Relaxed crystal structures

TiTa4B6 (Cmmm), relaxed in r2SCAN:
{"group": "Cmmm", "cell": {"a": 3.121, "b": 22.604, "c": 3.276}, "sites": [["Ti", "2a", 0, 0, 0], ["Ta", "4i", 0, 0.3866, 0], ["Ta", "4j", 0, 0.1939, 0.5], ["B", "4i", 0, 0.2729, 0], ["B", "4j", 0, 0.0805, 0.5], ["B", "4j", 0, 0.4615, 0.5]]}

TiTa2W2Cu2 (I4/mmm), relaxed in r2SCAN:
{"group": "I4/mmm", "cell": {"a": 3.262, "c": 20.442}, "sites": [["Ti", "2a", 0, 0, 0], ["Ta", "4e", 0, 0, 0.4183], ["W", "4e", 0, 0, 0.1509], ["Cu", "4e", 0, 0, 0.2784]]}

TiTa6Mo5 (Cmmm), relaxed in r2SCAN:
{"group": "Cmmm", "cell": {"a": 4.557, "b": 13.696, "c": 6.445}, "sites": [["Ti", "2a", 0, 0, 0], ["Ta", "4l", 0, 0.5, 0.2555], ["Ta", "8n", 0, 0.1689, 0.2524], ["Mo", "2d", 0, 0, 0.5], ["Mo", "4i", 0, 0.3366, 0], ["Mo", "4j", 0, 0.3333, 0.5]]}
